Relaxed surfaces of ThCu2P2 (P-3m1)

Miller indices refer to the conventional cell with roughly a = 4.0 Å, c = 6.5 Å. A slab's termination, or an adsorbate's site, needn't be the most stable one. Unless it was free, the lattice is the bulk crystal's, which may come from another functional.

A (0001) slab (4 Cu, 4 P and 2 Th atoms), relaxed in r2SCAN:
10
Lattice="4.0084 0 0 -2.0042 3.4714 0 0 0 26.8333" pbc="T T F"
Cu 2.004 1.157 8.102
P 0 2.314 8.379
Th 0 0 10.167
P 2.004 1.157 11.918
Cu 0 2.314 12.533
Cu 2.004 1.157 14.3
P 0 2.314 14.915
Th 0 0 16.666
P 2.004 1.157 18.454
Cu 0 2.314 18.732

A (10-11) slab (10 Cu, 10 P and 5 Th atoms), relaxed in r2SCAN:
25
Lattice="4.0084 0 0 2.0042 7.3586 0 0 0 29.7154" pbc="T T F"
P 4.009 0.395 8.518
Cu 2.005 1.463 8.584
Th 4.009 5.777 8.776
P 2.005 3.72 8.912
Cu 4.008 2.605 9.668
Cu 2.005 7.232 10.883
P 4.008 6.145 11.583
Th 2.004 4.053 11.794
P 4.009 1.984 11.998
Cu 2.004 0.887 12.726
Cu 4.009 5.618 13.936
P 2.004 4.535 14.658
Th 4.008 2.446 14.858
P 2.004 0.356 15.057
Cu 2.004 6.632 15.78
Cu 2.004 4.004 16.989
P 4.008 2.907 17.718
Th 2.004 0.838 17.922
P 2.004 6.105 18.133
Cu 4.008 5.018 18.833
Cu 4.008 2.286 20.047
P 2.004 1.172 20.803
Th 2.004 6.473 20.94
Cu 2.004 3.428 21.131
P 4.008 4.496 21.198

A (10-12) slab (12 Cu, 12 P and 6 Th atoms), relaxed in r2SCAN:
30
Lattice="4.0084 0 0 0 9.5026 0 0 0 28.4396" pbc="T T F"
P 2.004 2.421 7.831
Th 0 4.43 8.29
Cu 0 1.373 8.361
P 2.004 6.402 8.693
Cu 0 7.377 9.079
P 0 9.372 10.155
Cu 2.004 8.081 10.534
Th 2.004 1.898 10.681
Cu 2.004 5.19 10.782
P 0 3.943 11.108
P 2.004 6.807 12.559
Cu 0 5.541 12.892
Th 0 8.85 13.025
Cu 0 2.662 13.179
P 2.004 1.396 13.527
P 0 4.286 14.912
Cu 2.004 3.019 15.26
Th 2.004 6.334 15.414
Cu 2.004 0.141 15.548
P 0 8.377 15.881
P 2.004 1.739 17.331
Cu 0 0.492 17.658
Th 0 3.784 17.758
Cu 0 7.103 17.906
P 2.004 5.812 18.284
Cu 2.004 7.807 19.36
P 0 8.782 19.747
Th 2.004 1.252 20.149
Cu 2.004 4.308 20.079
P 0 3.261 20.609

A (10-13) slab (12 Cu, 12 P and 6 Th atoms), relaxed in r2SCAN:
30
Lattice="4.0084 0 0 2.0042 12.27 0 0 0 26.5352" pbc="T T F"
P 2.004 1.546 7.83
Cu 4.008 0.397 8.161
Th 4.008 3.425 8.674
P 2.004 5.288 9.441
P 2.004 10.822 9.616
Cu 4.008 6.177 10.008
Cu 4.008 9.71 9.978
Th 2.004 0.476 10.512
P 4.008 2.405 11.348
Cu 2.004 3.695 11.256
P 4.008 7.923 11.458
Cu 2.004 6.579 11.569
Th 2.004 9.827 12.383
Cu 4.008 0.768 13.142
P 4.008 11.735 13.231
P 2.004 4.935 13.304
Cu 4.008 3.633 13.394
Th 4.008 6.843 14.152
Cu 4.008 10.091 14.966
P 2.004 8.747 15.077
P 4.008 1.995 15.188
Cu 2.004 0.705 15.28
Th 2.004 3.925 16.023
Cu 2.004 10.494 16.527
Cu 2.004 6.96 16.557
P 4.008 5.848 16.919
P 4.008 11.382 17.094
Th 4.008 0.976 17.861
Cu 4.008 4.004 18.374
P 2.004 2.854 18.705
